Relaxed structures from a DFT study of an adlayer of NH3 on Sc/Si-terminated ScSi(010) (axes c < a < b)

They can include metastable forms and reference structures, such as a clean host or a free molecule. Learned potentials proposed many of the starting structures, and made any amorphous part.

A slab (H3NSc32Si32), relaxed in rev-vdW-DF2 with the first 32 atoms held:
68
Lattice="10.8048 0 0 -0.896 10.7675 0 0 0 25" pbc="T T F"
Sc 0.619 0.673 6
Sc 6.022 0.673 6
Sc 3.096 3.365 6
Sc 8.499 3.365 6
Sc 0.171 6.057 6
Sc 5.574 6.057 6
Sc 2.648 8.749 6
Sc 8.051 8.749 6
Si 3.321 0.673 6.562
Si 8.723 0.673 6.562
Si 0.395 3.365 6.562
Si 5.798 3.365 6.562
Si 2.873 6.057 6.562
Si 8.275 6.057 6.562
Si -0.053 8.749 6.562
Si 5.35 8.749 6.562
Si 4.559 2.019 8.182
Si 9.961 2.019 8.182
Si 1.634 4.711 8.182
Si 7.036 4.711 8.182
Si 4.111 7.403 8.182
Si 9.514 7.403 8.182
Si 1.186 10.095 8.182
Si 6.588 10.095 8.182
Sc 1.858 2.019 8.744
Sc 7.26 2.019 8.744
Sc 4.335 4.711 8.744
Sc 9.738 4.711 8.744
Sc 1.41 7.403 8.744
Sc 6.812 7.403 8.744
Sc 3.887 10.095 8.744
Sc 9.289 10.095 8.744
Sc 4.562 2.022 10.94
Sc 9.962 2.018 10.939
Sc 1.635 4.71 10.94
Sc 7.038 4.713 10.938
Sc 4.109 7.404 10.939
Sc 9.511 7.4 10.937
Sc 1.183 10.092 10.94
Sc 6.587 10.096 10.94
Si 1.861 2.016 11.506
Si 7.26 2.018 11.494
Si 4.335 4.711 11.494
Si 9.739 4.709 11.493
Si 1.41 7.403 11.494
Si 6.811 7.404 11.493
Si 3.884 10.097 11.506
Si 9.289 10.095 11.494
Si 0.615 0.672 13.157
Si 6.026 0.674 13.158
Si 3.097 3.369 13.158
Si 8.5 3.365 13.156
Si 0.171 6.055 13.156
Si 5.574 6.058 13.156
Si 2.648 8.744 13.157
Si 8.049 8.748 13.156
Sc 3.323 0.675 13.644
Sc 8.723 0.673 13.575
Sc 0.391 3.369 13.569
Sc 5.804 3.372 13.564
Sc 2.873 6.057 13.575
Sc 8.275 6.057 13.573
Sc -0.06 8.741 13.564
Sc 5.354 8.744 13.57
N 3.254 0.591 15.982
H 2.309 0.819 16.308
H 2.581 10.408 16.294
H 3.908 1.233 16.439

A slab (H3NSc32Si32), relaxed in rev-vdW-DF2 with the first 32 atoms held:
68
Lattice="10.8048 0 0 -0.896 10.7675 0 0 0 25" pbc="T T F"
Sc 0.619 0.673 6
Sc 6.022 0.673 6
Sc 3.096 3.365 6
Sc 8.499 3.365 6
Sc 0.171 6.057 6
Sc 5.574 6.057 6
Sc 2.648 8.749 6
Sc 8.051 8.749 6
Si 3.321 0.673 6.562
Si 8.723 0.673 6.562
Si 0.395 3.365 6.562
Si 5.798 3.365 6.562
Si 2.873 6.057 6.562
Si 8.275 6.057 6.562
Si -0.053 8.749 6.562
Si 5.35 8.749 6.562
Si 4.559 2.019 8.182
Si 9.961 2.019 8.182
Si 1.634 4.711 8.182
Si 7.036 4.711 8.182
Si 4.111 7.403 8.182
Si 9.514 7.403 8.182
Si 1.186 10.095 8.182
Si 6.588 10.095 8.182
Sc 1.858 2.019 8.744
Sc 7.26 2.019 8.744
Sc 4.335 4.711 8.744
Sc 9.738 4.711 8.744
Sc 1.41 7.403 8.744
Sc 6.812 7.403 8.744
Sc 3.887 10.095 8.744
Sc 9.289 10.095 8.744
Sc 4.562 2.022 10.937
Sc 9.963 2.018 10.939
Sc 1.632 4.712 10.94
Sc 7.034 4.708 10.938
Sc 4.11 7.404 10.939
Sc 9.51 7.4 10.94
Sc 1.189 10.098 10.94
Sc 6.589 10.093 10.939
Si 1.858 2.019 11.494
Si 7.262 2.018 11.493
Si 4.333 4.712 11.493
Si 9.738 4.711 11.494
Si 1.407 7.405 11.506
Si 6.812 7.403 11.494
Si 3.887 10.095 11.494
Si 9.292 10.092 11.506
Si 0.62 0.678 13.157
Si 6.023 0.673 13.156
Si 3.097 3.366 13.156
Si 8.499 3.364 13.156
Si 0.17 6.053 13.158
Si 5.572 6.057 13.156
Si 2.653 8.75 13.157
Si 8.047 8.747 13.158
Sc 3.327 0.68 13.564
Sc 8.719 0.677 13.569
Sc 0.395 3.365 13.575
Sc 5.798 3.365 13.573
Sc 2.877 6.053 13.57
Sc 8.268 6.05 13.564
Sc -0.055 8.746 13.644
Sc 5.349 8.749 13.575
N 0.01 8.824 15.982
H 0.969 8.658 16.306
H -0.277 9.755 16.302
H -0.597 8.134 16.435

A slab (H12N4Sc32Si32), relaxed in rev-vdW-DF2 with the first 32 atoms held:
80
Lattice="10.8048 0 0 -0.896 10.7675 0 0 0 25" pbc="T T F"
Sc 0.619 0.673 6
Sc 6.022 0.673 6
Sc 3.096 3.365 6
Sc 8.499 3.365 6
Sc 0.171 6.057 6
Sc 5.574 6.057 6
Sc 2.648 8.749 6
Sc 8.051 8.749 6
Si 3.321 0.673 6.562
Si 8.723 0.673 6.562
Si 0.395 3.365 6.562
Si 5.798 3.365 6.562
Si 2.873 6.057 6.562
Si 8.275 6.057 6.562
Si -0.053 8.749 6.562
Si 5.35 8.749 6.562
Si 4.559 2.019 8.182
Si 9.961 2.019 8.182
Si 1.634 4.711 8.182
Si 7.036 4.711 8.182
Si 4.111 7.403 8.182
Si 9.514 7.403 8.182
Si 1.186 10.095 8.182
Si 6.588 10.095 8.182
Sc 1.858 2.019 8.744
Sc 7.26 2.019 8.744
Sc 4.335 4.711 8.744
Sc 9.738 4.711 8.744
Sc 1.41 7.403 8.744
Sc 6.812 7.403 8.744
Sc 3.887 10.095 8.744
Sc 9.289 10.095 8.744
Sc 4.56 2.02 10.935
Sc 9.963 2.021 10.935
Sc 1.633 4.71 10.935
Sc 7.036 4.71 10.935
Sc 4.112 7.404 10.935
Sc 9.514 7.404 10.935
Sc 1.185 10.094 10.935
Sc 6.588 10.094 10.935
Si 1.86 2.018 11.498
Si 7.262 2.018 11.498
Si 4.333 4.713 11.498
Si 9.736 4.713 11.498
Si 1.412 7.401 11.498
Si 6.814 7.401 11.498
Si 3.885 10.097 11.498
Si 9.288 10.097 11.498
Si 0.62 0.673 13.149
Si 6.022 0.673 13.149
Si 3.097 3.366 13.149
Si 8.499 3.366 13.149
Si 0.172 6.057 13.149
Si 5.574 6.057 13.149
Si 2.649 8.749 13.149
Si 8.051 8.749 13.149
Sc 3.318 0.671 13.648
Sc 8.721 0.671 13.648
Sc 0.396 3.366 13.568
Sc 5.798 3.366 13.568
Sc 2.87 6.055 13.648
Sc 8.273 6.055 13.648
Sc -0.052 8.75 13.568
Sc 5.35 8.75 13.568
N 3.381 0.733 15.986
N 8.78 0.734 15.987
N 2.931 6.113 15.987
N 8.332 6.115 15.987
H 4.344 0.596 16.317
H 9.739 0.575 16.32
H 3.058 1.649 16.325
H 8.478 1.656 16.323
H 3.888 5.943 16.318
H 9.289 5.944 16.32
H 2.639 7.038 16.326
H 8.04 7.04 16.325
H 2.794 0.014 16.424
H 8.177 0.028 16.424
H 2.32 5.413 16.422
H 7.72 5.415 16.422

A slab (H12N4Sc32Si32), relaxed in rev-vdW-DF2 with the first 32 atoms held:
80
Lattice="10.8048 0 0 -0.896 10.7675 0 0 0 25" pbc="T T F"
Sc 0.619 0.673 6
Sc 6.022 0.673 6
Sc 3.096 3.365 6
Sc 8.499 3.365 6
Sc 0.171 6.057 6
Sc 5.574 6.057 6
Sc 2.648 8.749 6
Sc 8.051 8.749 6
Si 3.321 0.673 6.562
Si 8.723 0.673 6.562
Si 0.395 3.365 6.562
Si 5.798 3.365 6.562
Si 2.873 6.057 6.562
Si 8.275 6.057 6.562
Si -0.053 8.749 6.562
Si 5.35 8.749 6.562
Si 4.559 2.019 8.182
Si 9.961 2.019 8.182
Si 1.634 4.711 8.182
Si 7.036 4.711 8.182
Si 4.111 7.403 8.182
Si 9.514 7.403 8.182
Si 1.186 10.095 8.182
Si 6.588 10.095 8.182
Sc 1.858 2.019 8.744
Sc 7.26 2.019 8.744
Sc 4.335 4.711 8.744
Sc 9.738 4.711 8.744
Sc 1.41 7.403 8.744
Sc 6.812 7.403 8.744
Sc 3.887 10.095 8.744
Sc 9.289 10.095 8.744
Sc 4.56 2.019 10.935
Sc 9.962 2.02 10.935
Sc 1.633 4.71 10.935
Sc 7.035 4.71 10.935
Sc 4.112 7.404 10.935
Sc 9.514 7.404 10.935
Sc 1.185 10.093 10.935
Sc 6.588 10.094 10.935
Si 1.86 2.017 11.498
Si 7.262 2.017 11.498
Si 4.333 4.713 11.498
Si 9.735 4.713 11.498
Si 1.412 7.401 11.498
Si 6.814 7.401 11.498
Si 3.886 10.096 11.498
Si 9.288 10.096 11.498
Si 0.62 0.673 13.149
Si 6.022 0.673 13.149
Si 3.097 3.364 13.149
Si 8.499 3.365 13.148
Si 0.171 6.057 13.149
Si 5.573 6.057 13.149
Si 2.649 8.748 13.149
Si 8.051 8.748 13.149
Sc 3.322 0.675 13.648
Sc 8.725 0.675 13.648
Sc 0.395 3.365 13.568
Sc 5.797 3.364 13.568
Sc 2.874 6.059 13.648
Sc 8.277 6.059 13.648
Sc -0.053 8.748 13.568
Sc 5.349 8.749 13.568
N 3.28 0.637 15.987
N 8.697 0.631 15.987
N 2.806 5.988 15.986
N 8.221 5.987 15.987
H 7.781 0.932 16.342
H 2.425 1.089 16.336
H 3.131 5.072 16.321
H 8.558 5.074 16.318
H 1.84 6.119 16.312
H 7.258 6.109 16.322
H 2.394 10.437 16.333
H 7.974 10.444 16.328
H 4.084 1.123 16.402
H 9.41 1.243 16.401
H 3.386 6.707 16.432
H 8.8 6.712 16.427

A slab (H12N4Sc32Si32), relaxed in rev-vdW-DF2 with the first 32 atoms held:
80
Lattice="10.8048 0 0 -0.896 10.7675 0 0 0 25" pbc="T T F"
Sc 0.619 0.673 6
Sc 6.022 0.673 6
Sc 3.096 3.365 6
Sc 8.499 3.365 6
Sc 0.171 6.057 6
Sc 5.574 6.057 6
Sc 2.648 8.749 6
Sc 8.051 8.749 6
Si 3.321 0.673 6.562
Si 8.723 0.673 6.562
Si 0.395 3.365 6.562
Si 5.798 3.365 6.562
Si 2.873 6.057 6.562
Si 8.275 6.057 6.562
Si -0.053 8.749 6.562
Si 5.35 8.749 6.562
Si 4.559 2.019 8.182
Si 9.961 2.019 8.182
Si 1.634 4.711 8.182
Si 7.036 4.711 8.182
Si 4.111 7.403 8.182
Si 9.514 7.403 8.182
Si 1.186 10.095 8.182
Si 6.588 10.095 8.182
Sc 1.858 2.019 8.744
Sc 7.26 2.019 8.744
Sc 4.335 4.711 8.744
Sc 9.738 4.711 8.744
Sc 1.41 7.403 8.744
Sc 6.812 7.403 8.744
Sc 3.887 10.095 8.744
Sc 9.289 10.095 8.744
Sc 4.559 2.02 10.935
Sc 9.962 2.02 10.935
Sc 1.633 4.71 10.935
Sc 7.035 4.71 10.935
Sc 4.111 7.404 10.935
Sc 9.514 7.404 10.935
Sc 1.185 10.094 10.935
Sc 6.587 10.094 10.935
Si 1.859 2.017 11.499
Si 7.262 2.017 11.499
Si 4.333 4.713 11.497
Si 9.735 4.713 11.497
Si 1.411 7.401 11.499
Si 6.814 7.401 11.499
Si 3.885 10.097 11.497
Si 9.287 10.097 11.497
Si 0.619 0.673 13.149
Si 6.021 0.673 13.149
Si 3.096 3.365 13.149
Si 8.499 3.365 13.149
Si 0.171 6.057 13.149
Si 5.573 6.057 13.149
Si 2.648 8.748 13.149
Si 8.051 8.748 13.149
Sc 3.322 0.675 13.648
Sc 8.724 0.675 13.648
Sc 0.393 3.366 13.568
Sc 5.796 3.366 13.568
Sc 2.874 6.058 13.648
Sc 8.276 6.058 13.648
Sc -0.055 8.749 13.568
Sc 5.348 8.749 13.568
N 3.298 0.612 15.987
N 8.7 0.612 15.987
N 2.848 5.992 15.987
N 8.25 5.993 15.987
H 2.916 5.019 16.312
H 8.318 5.021 16.313
H 7.374 6.387 16.35
H 2.456 10.407 16.315
H 7.856 10.407 16.316
H 2.428 1.021 16.351
H 7.832 1.023 16.351
H 4.085 1.124 16.403
H 9.488 1.123 16.402
H 1.972 6.386 16.351
H 3.626 6.515 16.405
H 9.028 6.516 16.405

A slab (H12N4Sc32Si32), relaxed in rev-vdW-DF2 with the first 32 atoms held:
80
Lattice="10.8048 0 0 -0.896 10.7675 0 0 0 25" pbc="T T F"
Sc 0.619 0.673 6
Sc 6.022 0.673 6
Sc 3.096 3.365 6
Sc 8.499 3.365 6
Sc 0.171 6.057 6
Sc 5.574 6.057 6
Sc 2.648 8.749 6
Sc 8.051 8.749 6
Si 3.321 0.673 6.562
Si 8.723 0.673 6.562
Si 0.395 3.365 6.562
Si 5.798 3.365 6.562
Si 2.873 6.057 6.562
Si 8.275 6.057 6.562
Si -0.053 8.749 6.562
Si 5.35 8.749 6.562
Si 4.559 2.019 8.182
Si 9.961 2.019 8.182
Si 1.634 4.711 8.182
Si 7.036 4.711 8.182
Si 4.111 7.403 8.182
Si 9.514 7.403 8.182
Si 1.186 10.095 8.182
Si 6.588 10.095 8.182
Sc 1.858 2.019 8.744
Sc 7.26 2.019 8.744
Sc 4.335 4.711 8.744
Sc 9.738 4.711 8.744
Sc 1.41 7.403 8.744
Sc 6.812 7.403 8.744
Sc 3.887 10.095 8.744
Sc 9.289 10.095 8.744
Sc 4.56 2.019 10.935
Sc 9.963 2.019 10.935
Sc 1.633 4.71 10.935
Sc 7.035 4.71 10.935
Sc 4.111 7.404 10.935
Sc 9.514 7.404 10.935
Sc 1.185 10.093 10.935
Sc 6.588 10.093 10.935
Si 1.86 2.017 11.498
Si 7.262 2.017 11.498
Si 4.333 4.713 11.498
Si 9.735 4.713 11.498
Si 1.411 7.401 11.498
Si 6.814 7.401 11.498
Si 3.885 10.096 11.498
Si 9.288 10.096 11.498
Si 0.62 0.673 13.15
Si 6.023 0.672 13.148
Si 3.096 3.365 13.149
Si 8.499 3.365 13.149
Si 0.17 6.057 13.15
Si 5.573 6.057 13.148
Si 2.649 8.748 13.149
Si 8.051 8.749 13.149
Sc 3.32 0.673 13.648
Sc 8.722 0.672 13.648
Sc 0.395 3.365 13.569
Sc 5.798 3.365 13.568
Sc 2.874 6.058 13.648
Sc 8.275 6.057 13.648
Sc -0.053 8.748 13.568
Sc 5.35 8.748 13.567
N 3.364 0.684 15.988
N 8.76 0.69 15.988
N 2.84 6.039 15.988
N 8.235 6.042 15.988
H 9.729 0.648 16.327
H 4.303 0.922 16.329
H 8.336 1.553 16.35
H 3.252 5.169 16.347
H 7.307 5.769 16.333
H 1.873 6.095 16.33
H 2.706 1.377 16.365
H 8.92 5.374 16.362
H 3.36 6.825 16.398
H 8.451 6.967 16.379
H 2.219 10.535 16.38
H 7.357 10.663 16.398

A slab (H18N6Sc32Si32), relaxed in rev-vdW-DF2 with the first 32 atoms held:
88
Lattice="10.8048 0 0 -0.896 10.7675 0 0 0 25" pbc="T T F"
Sc 0.619 0.673 6
Sc 6.022 0.673 6
Sc 3.096 3.365 6
Sc 8.499 3.365 6
Sc 0.171 6.057 6
Sc 5.574 6.057 6
Sc 2.648 8.749 6
Sc 8.051 8.749 6
Si 3.321 0.673 6.562
Si 8.723 0.673 6.562
Si 0.395 3.365 6.562
Si 5.798 3.365 6.562
Si 2.873 6.057 6.562
Si 8.275 6.057 6.562
Si -0.053 8.749 6.562
Si 5.35 8.749 6.562
Si 4.559 2.019 8.182
Si 9.961 2.019 8.182
Si 1.634 4.711 8.182
Si 7.036 4.711 8.182
Si 4.111 7.403 8.182
Si 9.514 7.403 8.182
Si 1.186 10.095 8.182
Si 6.588 10.095 8.182
Sc 1.858 2.019 8.744
Sc 7.26 2.019 8.744
Sc 4.335 4.711 8.744
Sc 9.738 4.711 8.744
Sc 1.41 7.403 8.744
Sc 6.812 7.403 8.744
Sc 3.887 10.095 8.744
Sc 9.289 10.095 8.744
Sc 4.563 2.016 10.933
Sc 9.966 2.023 10.935
Sc 1.634 4.711 10.931
Sc 7.036 4.711 10.936
Sc 4.106 7.398 10.935
Sc 9.509 7.405 10.933
Sc 1.186 10.095 10.931
Sc 6.588 10.095 10.935
Si 1.86 2.015 11.492
Si 7.262 2.016 11.507
Si 4.339 4.709 11.492
Si 9.733 4.713 11.492
Si 1.407 7.406 11.492
Si 6.811 7.405 11.507
Si 3.89 10.094 11.505
Si 9.287 10.095 11.505
Si 0.622 0.677 13.141
Si 6.024 0.674 13.146
Si 3.093 3.367 13.132
Si 8.505 3.362 13.14
Si 0.175 6.055 13.132
Si 5.568 6.06 13.14
Si 2.646 8.745 13.141
Si 8.049 8.747 13.146
Sc 3.318 0.674 13.636
Sc 0.406 3.375 13.581
Sc 5.791 3.371 13.645
Sc 2.861 6.047 13.581
Sc 8.282 6.051 13.645
Sc -0.05 8.748 13.636
Sc 8.73 0.676 13.65
Sc 5.343 8.745 13.65
N 3.372 0.726 15.982
N 8.818 0.721 15.995
N 5.446 3.754 15.955
N 8.622 5.668 15.956
N -0.108 8.694 15.981
N 5.253 8.701 15.995
H 4.425 3.699 16.088
H 5.691 4.74 16.125
H 8.376 4.682 16.125
H 9.642 5.722 16.093
H 4.287 1.05 16.324
H 9.667 1.223 16.291
H 2.656 1.371 16.345
H 0.607 8.046 16.345
H 4.403 8.2 16.291
H 9.781 8.369 16.32
H 8.016 1.23 16.392
H 6.055 8.192 16.393
H 0.053 9.611 16.417
H 5.229 9.629 16.44
H 2.315 10.574 16.413
H 7.947 10.561 16.441
H 5.893 3.189 16.69
H 8.173 6.233 16.689

A slab (H18N6Sc32Si32), relaxed in rev-vdW-DF2 with the first 32 atoms held:
88
Lattice="10.8048 0 0 -0.896 10.7675 0 0 0 25" pbc="T T F"
Sc 0.619 0.673 6
Sc 6.022 0.673 6
Sc 3.096 3.365 6
Sc 8.499 3.365 6
Sc 0.171 6.057 6
Sc 5.574 6.057 6
Sc 2.648 8.749 6
Sc 8.051 8.749 6
Si 3.321 0.673 6.562
Si 8.723 0.673 6.562
Si 0.395 3.365 6.562
Si 5.798 3.365 6.562
Si 2.873 6.057 6.562
Si 8.275 6.057 6.562
Si -0.053 8.749 6.562
Si 5.35 8.749 6.562
Si 4.559 2.019 8.182
Si 9.961 2.019 8.182
Si 1.634 4.711 8.182
Si 7.036 4.711 8.182
Si 4.111 7.403 8.182
Si 9.514 7.403 8.182
Si 1.186 10.095 8.182
Si 6.588 10.095 8.182
Sc 1.858 2.019 8.744
Sc 7.26 2.019 8.744
Sc 4.335 4.711 8.744
Sc 9.738 4.711 8.744
Sc 1.41 7.403 8.744
Sc 6.812 7.403 8.744
Sc 3.887 10.095 8.744
Sc 9.289 10.095 8.744
Sc 4.56 2.015 10.934
Sc 9.961 2.022 10.932
Sc 1.634 4.707 10.932
Sc 7.036 4.714 10.935
Sc 4.112 7.399 10.934
Sc 9.513 7.406 10.932
Sc 1.186 10.091 10.932
Sc 6.588 10.098 10.935
Si 1.862 2.016 11.493
Si 7.259 2.02 11.507
Si 4.337 4.71 11.506
Si 9.733 4.713 11.492
Si 1.414 7.4 11.493
Si 6.811 7.404 11.507
Si 3.889 10.093 11.506
Si 9.285 10.097 11.492
Si 0.62 0.672 13.13
Si 6.021 0.674 13.147
Si 3.094 3.362 13.142
Si 8.501 3.368 13.142
Si 0.172 6.056 13.13
Si 5.573 6.058 13.147
Si 2.646 8.746 13.142
Si 8.053 8.752 13.142
Sc 0.395 3.365 13.574
Sc 5.795 3.362 13.641
Sc -0.053 8.749 13.574
Sc 5.347 8.745 13.641
Sc 3.311 0.671 13.652
Sc 8.736 0.676 13.653
Sc 2.863 6.055 13.652
Sc 8.288 6.06 13.653
N 3.023 0.621 15.985
N 9.054 0.646 15.986
N 5.806 3.546 15.976
N 2.575 6.005 15.985
N 8.605 6.031 15.986
N 5.355 8.931 15.976
H 2.371 1.381 16.234
H 9.669 1.437 16.229
H 5.735 4.55 16.196
H 2.109 5.122 16.241
H 9.127 5.172 16.223
H 1.923 6.765 16.234
H 9.22 6.822 16.229
H 5.289 9.935 16.195
H 1.661 10.505 16.241
H 8.678 10.555 16.223
H 5.023 3.08 16.449
H 6.676 3.195 16.397
H 4.567 8.47 16.446
H 6.221 8.574 16.401
H 3.849 0.711 16.593
H 8.24 0.7 16.613
H 3.401 6.095 16.592
H 7.791 6.084 16.612

A slab (H18N6Sc32Si32), relaxed in rev-vdW-DF2 with the first 32 atoms held:
88
Lattice="10.8048 0 0 -0.896 10.7675 0 0 0 25" pbc="T T F"
Sc 0.619 0.673 6
Sc 6.022 0.673 6
Sc 3.096 3.365 6
Sc 8.499 3.365 6
Sc 0.171 6.057 6
Sc 5.574 6.057 6
Sc 2.648 8.749 6
Sc 8.051 8.749 6
Si 3.321 0.673 6.562
Si 8.723 0.673 6.562
Si 0.395 3.365 6.562
Si 5.798 3.365 6.562
Si 2.873 6.057 6.562
Si 8.275 6.057 6.562
Si -0.053 8.749 6.562
Si 5.35 8.749 6.562
Si 4.559 2.019 8.182
Si 9.961 2.019 8.182
Si 1.634 4.711 8.182
Si 7.036 4.711 8.182
Si 4.111 7.403 8.182
Si 9.514 7.403 8.182
Si 1.186 10.095 8.182
Si 6.588 10.095 8.182
Sc 1.858 2.019 8.744
Sc 7.26 2.019 8.744
Sc 4.335 4.711 8.744
Sc 9.738 4.711 8.744
Sc 1.41 7.403 8.744
Sc 6.812 7.403 8.744
Sc 3.887 10.095 8.744
Sc 9.289 10.095 8.744
Sc 4.555 2.019 10.935
Sc 9.958 2.019 10.935
Sc 1.637 4.71 10.934
Sc 7.04 4.71 10.934
Sc 4.114 7.403 10.932
Sc 9.517 7.403 10.932
Sc 1.182 10.094 10.932
Sc 6.585 10.094 10.932
Si 1.857 2.02 11.507
Si 7.259 2.02 11.507
Si 4.336 4.709 11.506
Si 9.738 4.709 11.506
Si 1.413 7.398 11.493
Si 6.815 7.398 11.493
Si 3.884 10.099 11.492
Si 9.286 10.099 11.492
Si 0.616 0.67 13.142
Si 6.018 0.67 13.142
Si 3.094 3.365 13.147
Si 8.497 3.365 13.147
Si 0.174 6.059 13.142
Si 5.576 6.059 13.142
Si 2.649 8.748 13.13
Si 8.051 8.748 13.13
Sc 0.398 3.368 13.641
Sc 5.8 3.368 13.64
Sc -0.053 8.749 13.574
Sc 5.349 8.749 13.574
Sc 3.318 0.66 13.653
Sc 8.72 0.66 13.653
Sc 2.874 6.067 13.652
Sc 8.276 6.067 13.652
N 3.367 0.346 15.987
N 8.774 0.35 15.987
N 5.61 3.337 15.975
N 0.207 3.353 15.976
N 2.9 6.354 15.986
N 8.3 6.355 15.985
H 4.602 3.329 16.189
H 10.005 3.33 16.19
H 2.09 6.942 16.235
H 3.743 6.888 16.243
H 7.488 6.941 16.233
H 9.141 6.893 16.243
H 1.728 10.441 16.227
H 7.141 10.439 16.23
H 3.366 10.659 16.227
H 8.777 10.671 16.226
H 0.638 2.526 16.409
H 6.025 2.495 16.395
H 0.593 4.183 16.442
H 6.011 4.152 16.454
H 3.249 1.153 16.613
H 8.651 1.158 16.611
H 2.877 5.522 16.591
H 8.278 5.524 16.591

A slab (H18N6Sc32Si32), relaxed in rev-vdW-DF2 with the first 32 atoms held:
88
Lattice="10.8048 0 0 -0.896 10.7675 0 0 0 25" pbc="T T F"
Sc 0.619 0.673 6
Sc 6.022 0.673 6
Sc 3.096 3.365 6
Sc 8.499 3.365 6
Sc 0.171 6.057 6
Sc 5.574 6.057 6
Sc 2.648 8.749 6
Sc 8.051 8.749 6
Si 3.321 0.673 6.562
Si 8.723 0.673 6.562
Si 0.395 3.365 6.562
Si 5.798 3.365 6.562
Si 2.873 6.057 6.562
Si 8.275 6.057 6.562
Si -0.053 8.749 6.562
Si 5.35 8.749 6.562
Si 4.559 2.019 8.182
Si 9.961 2.019 8.182
Si 1.634 4.711 8.182
Si 7.036 4.711 8.182
Si 4.111 7.403 8.182
Si 9.514 7.403 8.182
Si 1.186 10.095 8.182
Si 6.588 10.095 8.182
Sc 1.858 2.019 8.744
Sc 7.26 2.019 8.744
Sc 4.335 4.711 8.744
Sc 9.738 4.711 8.744
Sc 1.41 7.403 8.744
Sc 6.812 7.403 8.744
Sc 3.887 10.095 8.744
Sc 9.289 10.095 8.744
Sc 4.555 2.019 10.935
Sc 9.958 2.019 10.935
Sc 1.637 4.71 10.934
Sc 7.039 4.71 10.934
Sc 4.114 7.403 10.932
Sc 9.517 7.403 10.932
Sc 1.182 10.094 10.932
Sc 6.585 10.095 10.932
Si 1.857 2.02 11.507
Si 7.259 2.02 11.507
Si 4.336 4.709 11.506
Si 9.738 4.709 11.506
Si 1.412 7.398 11.493
Si 6.815 7.398 11.493
Si 3.884 10.099 11.492
Si 9.287 10.099 11.492
Si 0.616 0.671 13.143
Si 6.019 0.67 13.142
Si 3.094 3.365 13.147
Si 8.497 3.365 13.146
Si 0.173 6.06 13.142
Si 5.576 6.059 13.142
Si 2.649 8.748 13.13
Si 8.051 8.748 13.13
Sc 0.397 3.368 13.64
Sc 5.8 3.368 13.641
Sc -0.053 8.749 13.574
Sc 5.349 8.749 13.574
Sc 3.318 0.66 13.653
Sc 8.72 0.66 13.653
Sc 2.873 6.067 13.652
Sc 8.276 6.067 13.652
N 3.369 0.344 15.986
N 8.783 0.346 15.986
N 5.612 3.333 15.976
N 0.202 3.375 15.975
N 2.9 6.354 15.986
N 8.295 6.356 15.985
H 4.604 3.33 16.191
H 10 3.314 16.186
H 2.096 6.95 16.234
H 3.749 6.88 16.243
H 7.479 6.938 16.23
H 9.132 6.9 16.245
H 1.731 10.437 16.226
H 7.16 10.425 16.23
H 3.368 10.659 16.226
H 8.793 10.68 16.222
H 6.023 2.487 16.391
H 0.666 2.579 16.431
H 0.548 4.234 16.42
H 6.018 4.144 16.457
H 3.249 1.151 16.612
H 8.651 1.151 16.613
H 2.868 5.522 16.591
H 8.277 5.526 16.593

A slab (H24N8Sc32Si32), relaxed in rev-vdW-DF2 with the first 32 atoms held:
96
Lattice="10.8048 0 0 -0.896 10.7675 0 0 0 25" pbc="T T F"
Sc 0.619 0.673 6
Sc 6.022 0.673 6
Sc 3.096 3.365 6
Sc 8.499 3.365 6
Sc 0.171 6.057 6
Sc 5.574 6.057 6
Sc 2.648 8.749 6
Sc 8.051 8.749 6
Si 3.321 0.673 6.562
Si 8.723 0.673 6.562
Si 0.395 3.365 6.562
Si 5.798 3.365 6.562
Si 2.873 6.057 6.562
Si 8.275 6.057 6.562
Si -0.053 8.749 6.562
Si 5.35 8.749 6.562
Si 4.559 2.019 8.182
Si 9.961 2.019 8.182
Si 1.634 4.711 8.182
Si 7.036 4.711 8.182
Si 4.111 7.403 8.182
Si 9.514 7.403 8.182
Si 1.186 10.095 8.182
Si 6.588 10.095 8.182
Sc 1.858 2.019 8.744
Sc 7.26 2.019 8.744
Sc 4.335 4.711 8.744
Sc 9.738 4.711 8.744
Sc 1.41 7.403 8.744
Sc 6.812 7.403 8.744
Sc 3.887 10.095 8.744
Sc 9.289 10.095 8.744
Sc 4.558 2.018 10.932
Sc 9.961 2.018 10.932
Sc 1.633 4.71 10.932
Sc 7.035 4.71 10.932
Sc 4.11 7.402 10.932
Sc 9.513 7.402 10.932
Sc 1.185 10.093 10.932
Sc 6.587 10.093 10.932
Si 1.857 2.018 11.5
Si 7.26 2.018 11.5
Si 4.335 4.709 11.5
Si 9.736 4.71 11.5
Si 1.409 7.401 11.5
Si 6.811 7.402 11.5
Si 3.886 10.094 11.5
Si 9.289 10.093 11.5
Si 0.618 0.671 13.135
Si 6.021 0.672 13.135
Si 3.096 3.364 13.135
Si 8.498 3.364 13.135
Si 0.17 6.056 13.135
Si 5.573 6.055 13.135
Si 2.648 8.747 13.135
Si 8.05 8.747 13.136
Sc 3.32 0.672 13.641
Sc 8.722 0.672 13.64
Sc 0.394 3.364 13.641
Sc 5.797 3.363 13.64
Sc 2.872 6.055 13.64
Sc 8.274 6.056 13.64
Sc -0.053 8.747 13.641
Sc 5.349 8.747 13.641
N 3.524 0.476 15.986
N 8.511 0.857 15.986
N 0.596 3.163 15.986
N 5.583 3.547 15.986
N 8.479 5.859 15.985
N 2.659 6.241 15.985
N 5.548 8.547 15.986
N -0.267 8.929 15.986
H 7.536 0.625 16.231
H 4.505 0.682 16.23
H 8.636 1.851 16.232
H 0.466 2.167 16.219
H 4.602 3.335 16.222
H 1.57 3.388 16.24
H 5.727 4.536 16.24
H 8.33 4.868 16.23
H 1.684 6.01 16.229
H 9.46 6.066 16.23
H 2.783 7.236 16.231
H 5.419 7.55 16.219
H 9.555 8.717 16.221
H 6.521 8.773 16.243
H -0.124 9.918 16.242
H 2.478 10.253 16.232
H 9.118 0.313 16.616
H 2.933 1.036 16.617
H 6.173 2.985 16.616
H -0.013 3.702 16.618
H 3.265 5.698 16.617
H 7.887 6.418 16.618
H 0.321 8.367 16.617
H 4.937 9.085 16.617
